Relaxed point defects in Hf4ZrC5 (I4/m)

Each is one defect in a periodic cell, named by the atoms that it adds and removes. Nearby atoms may have rearranged, and its site needn't be the most stable one. Unless it was free, the lattice is the bulk crystal's, which may come from another functional.

Na in place of one Hf atom (C40Hf31NaZr8), relaxed in r2SCAN:
80
Lattice="-7.3598 7.3598 0 7.3598 0 9.3088 14.7197 14.7197 18.6176" pbc="T T T"
C -1.443 4.42 2.319
Hf -5.152 8.119 2.313
Hf 1.473 2.943 4.666
C 0.746 5.15 4.667
C -2.218 6.62 4.656
Hf -2.937 8.835 4.662
C -3.666 11.04 4.664
C 4.412 1.451 6.974
Zr 3.686 3.682 6.979
Hf 0.741 5.156 6.98
C 2.951 5.891 6.974
C 0.006 7.377 6.992
Hf 2.208 8.119 6.998
Hf -0.715 9.577 6.997
C -1.443 11.78 6.992
C 6.504 2.19 9.31
Hf 5.92 4.402 9.31
Hf 2.958 5.879 9.31
C 5.144 6.618 9.31
Zr 0.023 7.394 9.31
Zr 7.351 7.371 9.31
C 2.262 7.987 9.31
Hf 4.396 8.847 9.31
Na 1.476 10.301 9.31
C 0.712 12.613 9.31
Hf 8.105 5.132 11.623
Hf 5.154 6.623 11.638
C 7.353 7.373 11.645
C 4.41 8.822 11.627
Hf 6.621 9.571 11.64
Zr 3.659 11.036 11.618
C 5.915 11.793 11.645
C 2.939 13.25 11.627
Hf 2.212 15.456 11.641
C 8.82 2.94 11.763
Hf 10.302 5.893 13.97
Zr 7.366 7.358 13.958
C 9.582 8.092 13.953
C 6.611 9.584 13.952
Hf 8.833 10.303 13.954
Hf 5.888 11.776 13.956
C 8.106 12.51 13.953
C 5.142 13.98 13.964
Zr 7.366 14.718 13.971
Hf 4.423 16.195 13.958
C 8.82 10.3 16.166
Hf 12.514 6.623 16.291
C 11.77 8.822 16.302
Zr 11.019 11.036 16.31
Hf 8.105 12.492 16.306
C 10.299 13.25 16.302
C 7.353 14.733 16.284
Hf 9.572 15.456 16.288
Hf 6.621 16.931 16.289
C 5.915 19.152 16.283
C 13.987 9.589 18.619
C 11.165 11.077 18.619
Hf 13.264 11.794 18.619
Hf 10.289 13.226 18.619
C 12.503 13.982 18.619
C 9.577 15.466 18.619
Hf 11.769 16.179 18.619
Hf 8.834 17.664 18.619
C 11.038 18.394 18.619
C 8.112 19.858 18.619
C 16.181 10.301 20.933
Hf 15.461 12.516 20.949
Hf 12.514 13.984 20.946
C 14.725 14.737 20.937
Hf 14.004 16.936 20.931
C 11.772 16.171 20.955
Zr 11.046 18.401 20.95
C 10.311 20.611 20.955
Hf 17.662 13.253 23.267
C 16.942 15.452 23.284
C 13.971 16.944 23.285
C 11.053 18.399 23.265
Hf 13.248 19.136 23.282
Hf 19.874 13.984 25.601
C 16.181 17.66 25.613

Na in place of one Zr atom (C40Hf32NaZr7), relaxed in r2SCAN:
80
Lattice="-7.3598 7.3598 0 7.3598 0 9.3088 14.7197 14.7197 18.6176" pbc="T T T"
C -1.465 4.434 2.336
Hf -5.17 8.095 2.309
C 0.742 5.132 4.646
C -2.227 6.622 4.646
Hf -2.941 8.829 4.649
Hf 1.471 2.946 4.662
C 0.003 7.362 6.876
C 4.437 1.458 6.994
Zr 3.683 3.682 6.983
Hf 0.736 5.174 7.002
C 2.929 5.906 6.994
Hf 2.19 8.095 7.002
Hf -0.73 9.549 7.002
C -1.465 11.793 6.975
C 6.592 2.324 9.31
C 3.683 3.682 9.31
Hf 5.88 4.428 9.31
Hf 2.914 5.91 9.31
C 5.145 6.626 9.31
Na 0.003 7.362 9.31
C 2.325 8.132 9.31
Hf 4.43 8.845 9.31
Hf 1.454 10.273 9.31
C 0.738 12.504 9.31
C 8.819 2.927 11.626
Hf 8.101 5.149 11.64
Hf 5.15 6.624 11.64
C 7.363 7.362 11.625
C 4.435 8.83 11.645
Hf 6.625 9.574 11.64
Zr 3.683 11.042 11.637
C 5.907 11.796 11.626
C 2.931 13.253 11.645
Hf 2.216 15.459 11.64
Hf 10.307 5.894 13.958
Zr 7.363 7.362 13.961
C 9.593 8.101 13.955
C 6.624 9.591 13.955
Hf 8.83 10.306 13.958
C 3.683 11.041 13.964
Hf 5.895 11.777 13.971
C 8.102 12.492 13.973
C 5.133 13.982 13.973
Zr 7.363 14.721 13.968
Hf 4.419 16.189 13.971
Hf 12.51 6.624 16.288
C 11.795 8.83 16.284
C 8.819 10.287 16.302
Zr 11.043 11.042 16.292
Hf 8.101 12.509 16.288
C 10.291 13.253 16.284
C 7.363 14.721 16.303
Hf 9.576 15.459 16.288
Hf 6.625 16.934 16.288
C 5.907 19.156 16.302
C 13.988 9.58 18.619
C 11.043 11.042 18.619
Hf 13.271 11.81 18.619
Hf 10.296 13.238 18.619
C 12.401 13.951 18.619
Zr 7.363 14.722 18.619
C 9.581 15.457 18.619
Hf 11.812 16.173 18.619
Hf 8.846 17.655 18.619
C 8.134 19.76 18.619
Hf 15.456 12.534 20.927
Hf 12.536 13.988 20.927
C 11.797 16.177 20.935
Hf 13.99 16.909 20.927
Zr 11.043 18.401 20.945
C 10.288 20.625 20.935
C 16.191 10.289 20.954
C 14.723 14.721 21.052
Hf 17.667 13.254 23.279
C 16.953 15.461 23.282
C 13.984 16.951 23.282
C 11.043 18.401 23.273
Hf 13.255 19.137 23.267
Hf 19.895 13.988 25.62
C 16.191 17.649 25.593

Na in place of one C atom (C39Hf32NaZr8), relaxed in r2SCAN:
80
Lattice="-7.3598 7.3598 0 7.3598 0 9.3088 14.7197 14.7197 18.6176" pbc="T T T"
C -1.467 4.444 2.327
Hf -4.909 8.169 2.327
Hf 1.465 2.922 4.64
C 3.68 3.68 4.656
C 0.744 5.145 4.658
C -2.215 6.615 4.658
Hf -2.915 8.851 4.684
C 4.417 1.458 6.971
Zr 3.68 3.68 6.982
Hf 0.741 5.121 6.956
C 2.942 5.902 6.971
C 0 7.36 6.971
Hf 2.239 8.101 6.956
Hf -0.741 9.599 6.956
C -1.458 11.777 6.992
Zr 0 7.36 9.072
C 6.621 2.209 9.323
C 3.68 3.68 9.307
Hf 5.869 4.445 9.279
Hf 2.922 5.895 9.323
C 5.145 6.615 9.305
Zr 7.36 7.36 9.327
C 2.209 8.099 9.323
Hf 4.445 8.851 9.279
Hf 1.465 10.282 9.323
C 0.744 12.505 9.305
C 8.808 2.928 11.636
Hf 8.094 5.171 11.636
Hf 5.171 6.625 11.636
C 7.36 7.36 11.636
C 4.444 8.827 11.636
Hf 6.625 9.549 11.636
Zr 3.68 11.04 11.636
C 5.912 11.792 11.636
C 2.916 13.253 11.636
Hf 2.189 15.454 11.636
Zr 7.36 7.36 13.946
Hf 5.895 11.797 13.949
C 8.099 12.511 13.949
C 5.151 13.981 13.949
Hf 4.437 16.185 13.949
Hf 10.274 5.869 13.993
C 9.575 8.104 13.967
C 6.615 9.575 13.967
Hf 8.851 10.274 13.993
C 11.04 11.04 13.965
Zr 7.36 14.72 14.2
Hf 12.481 6.619 16.316
C 11.777 8.817 16.301
C 8.817 10.302 16.28
Zr 11.04 11.04 16.29
Hf 8.101 12.481 16.316
C 10.302 13.262 16.301
C 7.36 14.72 16.301
Hf 9.599 15.461 16.316
Hf 6.619 16.959 16.316
C 5.902 19.137 16.28
C 13.975 9.575 18.614
C 11.04 11.04 18.616
Hf 13.254 11.797 18.632
Hf 10.274 13.229 18.588
C 12.511 13.981 18.631
C 9.575 15.464 18.614
Hf 11.797 16.185 18.632
Hf 8.851 17.634 18.588
C 8.099 19.87 18.631
C 16.186 10.276 20.945
Hf 15.529 12.269 20.945
Hf 12.269 13.91 20.945
Na 14.72 14.72 20.945
C 11.792 16.168 20.945
Hf 13.91 17.17 20.945
Zr 11.04 18.4 20.945
C 10.287 20.632 20.945
Hf 17.642 13.254 23.257
C 16.929 15.458 23.258
C 13.981 16.929 23.258
Hf 13.229 19.165 23.302
Hf 19.84 13.978 25.574
C 16.177 17.662 25.61
